Relaxed structures: Pm-3m CuAu3(100) on P63mc BeO(10-10)

3 cells of CuAu3(100) on 4 of BeO(10-10), with [011] along [1-210]; the film is strained by +2.9% and −4.9% in the plane and +1.5% along its normal. The learned potential PET-MAD placed the film on the substrate, for up to three pairs of terminations. DFT then relaxed up to 6 Å on each side of the interface, with the rest of the substrate held and the rest of the film rigid, and the same atoms of each slab alone.

The interface (27 Au, 56 Be, 9 Cu and 56 O atoms), relaxed in r2SCAN+rVV10:
148
Lattice="-5.3774 0 0 -2.6887 -8.7324 0 0 0 40.32" pbc="T T F"
O -5.379 -5.989 6.687
O -2.69 -5.989 6.687
O -5.379 -1.623 6.687
O -2.69 -1.623 6.687
Be -5.379 -4.506 6.909
Be -2.69 -4.506 6.909
Be -5.379 -0.14 6.909
Be -2.69 -0.14 6.909
Be -6.723 -6.535 7.321
Be -4.034 -6.535 7.321
Be -4.034 -2.169 7.321
Be -1.345 -2.169 7.321
O -6.724 -8.194 7.386
O -4.035 -8.194 7.386
O -4.035 -3.828 7.386
O -1.346 -3.828 7.386
O -6.723 -6.01 8.979
O -4.034 -6.01 8.979
Be -6.722 -4.381 9.01
Be -4.033 -4.381 9.01
O -4.034 -1.644 8.979
O -1.345 -1.644 8.979
Be -4.033 -0.015 9.01
Be -1.344 -0.015 9.01
O -5.377 -8.195 9.737
O -2.689 -8.195 9.737
Be -5.378 -6.539 9.731
Be -2.689 -6.539 9.731
O -5.377 -3.829 9.737
O -2.689 -3.829 9.737
Be -5.378 -2.173 9.731
Be -2.689 -2.173 9.731
O -5.377 -6.017 11.292
O -2.689 -6.017 11.292
Be -5.377 -4.366 11.292
Be -2.689 -4.366 11.292
O -5.377 -1.65 11.292
O -2.689 -1.65 11.292
Be -2.689 0 11.292
Be 0 0 11.292
O -6.722 -8.2 12.068
O -4.033 -8.2 12.068
Be -6.722 -6.55 12.068
Be -4.033 -6.55 12.068
O -4.033 -3.833 12.068
O -1.344 -3.833 12.068
Be -4.033 -2.183 12.068
Be -1.344 -2.183 12.068
O -6.722 -6.017 13.62
O -4.033 -6.017 13.62
Be -4.033 -4.366 13.62
Be -1.344 -4.366 13.62
O -4.033 -1.65 13.62
O -1.344 -1.65 13.62
Be -4.033 0 13.62
Be -1.344 0 13.62
O -5.377 -8.2 14.396
O -2.689 -8.2 14.396
Be -5.377 -6.55 14.396
Be -2.689 -6.55 14.396
O -5.377 -3.833 14.396
O -2.689 -3.833 14.396
Be -5.377 -2.183 14.396
Be -2.689 -2.183 14.396
O -5.377 -6.017 15.949
O -2.689 -6.017 15.949
Be -5.377 -4.366 15.949
Be -2.689 -4.366 15.949
O -5.377 -1.65 15.949
O -2.689 -1.65 15.949
Be -2.689 0 15.949
Be 0 0 15.949
O -6.722 -8.2 16.725
O -4.033 -8.2 16.725
Be -6.722 -6.55 16.725
Be -4.033 -6.55 16.725
O -4.033 -3.833 16.725
O -1.344 -3.833 16.725
Be -4.033 -2.183 16.725
Be -1.344 -2.183 16.725
Be -6.721 -8.729 18.282
Be -4.033 -8.723 18.285
O -6.721 -6.014 18.279
O -4.033 -6.016 18.288
Be -4.033 -4.361 18.293
Be -1.344 -4.36 18.285
O -4.033 -1.651 18.274
O -1.344 -1.646 18.272
O -5.382 -8.193 19.044
O -2.683 -8.192 19.044
Be -5.387 -6.555 19.037
Be -2.679 -6.554 19.037
O -5.385 -3.834 19.048
O -2.682 -3.834 19.048
Be -5.381 -2.195 19.024
Be -2.685 -2.195 19.024
Be -5.377 -8.724 20.648
Be -2.687 -8.724 20.648
O -5.385 -6.013 20.639
O -2.681 -6.013 20.638
O -5.377 -1.636 20.592
O -2.688 -1.636 20.594
Be -5.382 -4.351 20.678
Be -2.685 -4.351 20.677
Be -4.032 -6.649 21.173
Be -4.033 -2.26 21.201
O -4.032 -8.169 21.313
Be -6.722 -6.636 21.34
O -4.034 -3.798 21.295
Be -1.343 -2.215 21.253
O -6.72 -8.209 21.362
O -1.345 -3.767 21.363
Cu -4.015 -0.014 23.432
Cu -1.361 -3.482 23.475
Au -1.323 -0.858 23.476
Au -4.055 -2.702 23.621
Au -6.73 -6.065 23.671
Cu -4.037 -5.958 23.945
Au -5.37 -7.564 25.591
Au -2.697 -7.589 25.576
Au -5.392 -4.504 25.657
Au -2.7 -4.492 25.657
Au -5.399 -1.658 25.798
Au -2.707 -1.632 25.774
Cu -4.044 -6.031 27.629
Au -6.736 -6.044 27.672
Au -4.045 -3.147 27.747
Cu -1.358 -3.132 27.715
Cu -4.048 -0.16 27.696
Au -1.355 -0.142 27.732
Au -5.39 -7.477 29.734
Au -2.703 -7.475 29.735
Au -5.392 -4.564 29.735
Au -2.702 -4.566 29.734
Au -5.39 -1.655 29.734
Au -2.703 -1.653 29.735
Au -6.731 -6.022 31.748
Au -4.042 -3.111 31.748
Au -1.353 -0.2 31.748
Cu -4.044 -6.017 31.785
Cu -1.356 -3.106 31.785
Cu -4.044 -0.195 31.785
Au -5.381 -7.476 33.76
Au -2.693 -7.478 33.761
Au -5.382 -4.567 33.761
Au -2.693 -4.565 33.76
Au -5.381 -1.654 33.76
Au -2.693 -1.656 33.761

The strained slab of Pm-3m CuAu3(100) alone (27 Au and 9 Cu atoms), relaxed in r2SCAN+rVV10:
36
Lattice="-5.3774 0 0 -2.6887 -8.7324 0 0 0 24" pbc="T T F"
Au -6.733 -5.728 6.926
Au -1.348 -0.458 6.926
Au -4.042 -3.101 6.99
Cu -4.045 -5.793 7.157
Cu -1.352 -3.094 7.162
Cu -4.036 -0.407 7.157
Au -5.386 -7.463 8.812
Au -2.697 -7.462 8.802
Au -5.389 -4.544 9.117
Au -2.699 -4.548 9.121
Au -2.693 -1.65 9.115
Au -5.384 -1.645 9.121
Au -6.731 -6.119 11.029
Cu -4.041 -6.04 11.021
Cu -4.045 -0.15 11.02
Au -1.354 -0.073 11.029
Au -4.041 -3.095 11.112
Cu -1.353 -3.095 11.085
Au -5.386 -7.461 13.085
Au -2.699 -7.459 13.086
Au -2.698 -4.551 13.085
Au -5.388 -4.548 13.086
Au -5.386 -1.64 13.085
Au -2.699 -1.637 13.086
Au -6.727 -6.006 15.099
Cu -4.04 -6.001 15.136
Au -4.038 -3.096 15.099
Cu -1.352 -3.091 15.136
Cu -4.041 -0.18 15.136
Au -1.349 -0.185 15.099
Au -5.377 -7.46 17.111
Au -2.689 -7.462 17.112
Au -5.378 -4.551 17.112
Au -2.689 -4.549 17.111
Au -5.377 -1.638 17.111
Au -2.689 -1.641 17.112

The interface (27 Au, 56 Be, 9 Cu and 56 O atoms), relaxed in r2SCAN+rVV10:
148
Lattice="-5.3774 0 0 -2.6887 -8.7324 0 0 0 40.32" pbc="T T F"
O -5.379 -5.989 6.523
O -2.69 -5.989 6.523
O -5.379 -1.623 6.523
O -2.69 -1.623 6.523
Be -5.379 -4.506 6.746
Be -2.69 -4.506 6.746
Be -5.379 -0.14 6.746
Be -2.69 -0.14 6.746
O -6.724 -8.194 7.223
O -4.035 -8.194 7.223
Be -6.723 -6.535 7.157
Be -4.034 -6.535 7.157
O -4.035 -3.828 7.223
O -1.346 -3.828 7.223
Be -4.034 -2.169 7.157
Be -1.345 -2.169 7.157
O -6.723 -6.01 8.815
O -4.034 -6.01 8.815
Be -6.722 -4.381 8.846
Be -4.033 -4.381 8.846
O -4.034 -1.644 8.815
O -1.345 -1.644 8.815
Be -4.033 -0.015 8.846
Be -1.344 -0.015 8.846
O -5.377 -8.195 9.574
O -2.689 -8.195 9.574
Be -5.378 -6.539 9.567
Be -2.689 -6.539 9.567
O -5.377 -3.829 9.574
O -2.689 -3.829 9.574
Be -5.378 -2.173 9.567
Be -2.689 -2.173 9.567
O -5.377 -6.017 11.128
O -2.689 -6.017 11.128
Be -5.377 -4.366 11.128
Be -2.689 -4.366 11.128
O -5.377 -1.65 11.128
O -2.689 -1.65 11.128
Be -2.689 0 11.128
Be 0 0 11.128
O -6.722 -8.2 11.905
O -4.033 -8.2 11.905
Be -6.722 -6.55 11.905
Be -4.033 -6.55 11.905
O -4.033 -3.833 11.905
O -1.344 -3.833 11.905
Be -4.033 -2.183 11.905
Be -1.344 -2.183 11.905
O -6.722 -6.017 13.457
O -4.033 -6.017 13.457
Be -4.033 -4.366 13.457
Be -1.344 -4.366 13.457
O -4.033 -1.65 13.457
O -1.344 -1.65 13.457
Be -4.033 0 13.457
Be -1.344 0 13.457
O -5.377 -8.2 14.233
O -2.689 -8.2 14.233
Be -5.377 -6.55 14.233
Be -2.689 -6.55 14.233
O -5.377 -3.833 14.233
O -2.689 -3.833 14.233
Be -5.377 -2.183 14.233
Be -2.689 -2.183 14.233
O -5.377 -6.017 15.785
O -2.689 -6.017 15.785
Be -5.377 -4.366 15.785
Be -2.689 -4.366 15.785
O -5.377 -1.65 15.785
O -2.689 -1.65 15.785
Be -2.689 0 15.785
Be 0 0 15.785
O -6.722 -8.2 16.561
O -4.033 -8.2 16.561
Be -6.722 -6.55 16.561
Be -4.033 -6.55 16.561
O -4.033 -3.833 16.561
O -1.344 -3.833 16.561
Be -4.033 -2.183 16.561
Be -1.344 -2.183 16.561
Be -6.722 -8.728 18.122
Be -4.033 -8.728 18.122
O -6.722 -6.015 18.118
O -4.033 -6.015 18.118
Be -4.033 -4.356 18.12
Be -1.344 -4.357 18.12
O -4.033 -1.65 18.125
O -1.344 -1.65 18.124
O -5.377 -8.198 18.876
O -2.689 -8.198 18.877
Be -5.378 -6.564 18.858
Be -2.689 -6.564 18.858
O -5.378 -3.829 18.877
O -2.688 -3.829 18.877
Be -5.378 -2.192 18.878
Be -2.688 -2.192 18.878
Be -5.378 -8.724 20.508
Be -2.689 -8.725 20.51
O -5.378 -6.002 20.461
O -2.689 -6.003 20.463
Be -5.378 -4.348 20.489
Be -2.689 -4.348 20.49
O -5.378 -1.645 20.485
O -2.688 -1.645 20.484
Be -6.721 -6.639 21.021
Be -4.034 -6.636 21.019
O -6.722 -8.157 21.137
O -4.034 -8.153 21.141
O -4.034 -3.81 21.149
Be -4.032 -2.274 21.092
Be -1.345 -2.272 21.106
O -1.344 -3.813 21.153
Au -6.745 -7.452 23.642
Au -4.054 -7.483 23.648
Au -6.713 -4.58 23.59
Au -4.022 -4.61 23.587
Au -4.034 -1.67 23.699
Au -1.345 -1.672 23.686
Au -5.385 -6.001 25.62
Cu -2.697 -6.011 25.561
Cu -5.375 -3.152 25.642
Au -2.688 -3.165 25.651
Au -5.385 -0.187 25.666
Cu -2.699 -0.185 25.668
Au -6.73 -7.468 27.671
Au -4.042 -7.465 27.659
Au -6.724 -4.585 27.668
Au -4.036 -4.584 27.677
Au -4.039 -1.668 27.662
Au -1.351 -1.665 27.678
Au -5.382 -6.029 29.692
Cu -2.695 -6.027 29.709
Cu -5.384 -3.117 29.709
Au -2.694 -3.118 29.692
Au -5.382 -0.207 29.692
Cu -2.696 -0.206 29.709
Au -6.723 -7.487 31.737
Au -4.033 -7.486 31.735
Au -6.722 -4.576 31.735
Au -4.034 -4.576 31.737
Au -4.033 -1.665 31.735
Au -1.345 -1.665 31.737
Cu -2.684 -6.028 33.599
Cu -5.373 -3.118 33.599
Cu -2.684 -0.207 33.599
Au -5.374 -6.03 33.827
Au -2.685 -3.119 33.827
Au -5.374 -0.208 33.827

The strained slab of Pm-3m CuAu3(100) alone (27 Au and 9 Cu atoms), relaxed in r2SCAN+rVV10:
36
Lattice="-5.3774 0 0 -2.6887 -8.7324 0 0 0 24" pbc="T T F"
Au -6.729 -7.489 6.917
Au -4.04 -7.488 6.927
Au -6.729 -4.577 6.927
Au -4.04 -4.579 6.917
Au -4.04 -1.666 6.927
Au -1.351 -1.668 6.917
Au -5.387 -6.033 8.915
Cu -2.699 -6.032 8.885
Cu -5.387 -3.121 8.885
Au -2.699 -3.122 8.915
Au -5.387 -0.211 8.915
Cu -2.699 -0.21 8.885
Au -6.733 -7.487 10.94
Au -4.044 -7.488 10.929
Au -6.733 -4.577 10.929
Au -4.044 -4.577 10.94
Au -4.044 -1.666 10.929
Au -1.356 -1.666 10.94
Au -5.389 -6.032 12.953
Cu -2.702 -6.031 12.971
Cu -5.391 -3.12 12.971
Au -2.7 -3.121 12.953
Au -5.389 -0.21 12.953
Cu -2.702 -0.209 12.971
Au -6.729 -7.49 14.999
Au -4.04 -7.49 14.997
Au -6.728 -4.579 14.997
Au -4.04 -4.579 14.999
Au -4.04 -1.668 14.997
Au -1.352 -1.668 14.999
Cu -2.691 -6.032 16.86
Cu -5.38 -3.121 16.86
Cu -2.691 -0.21 16.86
Au -5.38 -6.033 17.089
Au -2.692 -3.123 17.089
Au -5.38 -0.212 17.089
